BaPtTeS6 (P-31c)

BaPtTeS6 was derived from BaPtTeO6 (P312; itself a constructed crystal) by replacing O by S, then rearranging the Te and Pt atoms into a pattern of space group P-31c.

The geometry is from r2SCAN (VASP, 520 eV cutoff) under symmetry constraints. Single-point runs followed with the hybrid HSE06 (VASP). Values from PBEsol (VASP) follow a separate relaxation.

Computing times, on virtual CPUs of a shared AMD EPYC server
Method | k-points | One run
r2SCAN (VASP) | 6×6×2 | not given
r2SCAN (GPAW) | 6×6×2 | 12 min on 8 CPUs
PBEsol (VASP) | 6×6×2 | not given
MS2 (VASP) | 6×6×2 | not given
MS0 (VASP) | 6×6×2 | not given
SCAN0 (VASP) | 3×3×1 | not given
HSE06 (VASP) | 3×3×1 | not given
One run is the wall time to compute the 18-atom cell from scratch, at fixed geometry with those k-points, plus any analysis of its bands, orbitals and charges, which differs between methods.

Spin-orbit coupling is left out of the properties listed below, though the crystal holds Pt and Te. The formation energy's elemental references include the S8 molecule.

{"space_group": "P-31c (No. 163)", "abc_angstrom": [6.292, 6.292, 13.932], "angles": [90, 90, 120], "sites": [["S", "12i", 0.0121, 0.3836, 0.3509], ["Te", "2d", 0.6667, 0.3333, 0.25], ["Pt", "2c", 0.3333, 0.6667, 0.25], ["Ba", "2b", 0, 0, 0]]}

Property | r2SCAN | HSE06 | PBEsol
Band gap (eV) | 0.89 | 1.60 | 0.60
Formation energy (eV/atom) | −0.550 | n/a | −0.465
Volume per atom (Å³) | 26.54 | n/a | 25.85
Harmonic-mean electron mass (m_e) | 2.023 | n/a | 1.879
Harmonic-mean hole mass (m_e) | 1.87 | n/a | 1.67

In r2SCAN the gap is indirect; the valence edge is mainly S p and Pt d; the conduction edge is mainly S p and Te s. SCAN0 typically makes a semiconductor's gap 0.7 eV too wide. The hybrid SCAN0 in the program VASP disagrees on the band gap, giving 2.44 eV.

At 0 K, the machine-learned potential PET-OMat-S finds no imaginary vibration in a supercell of 72 atoms.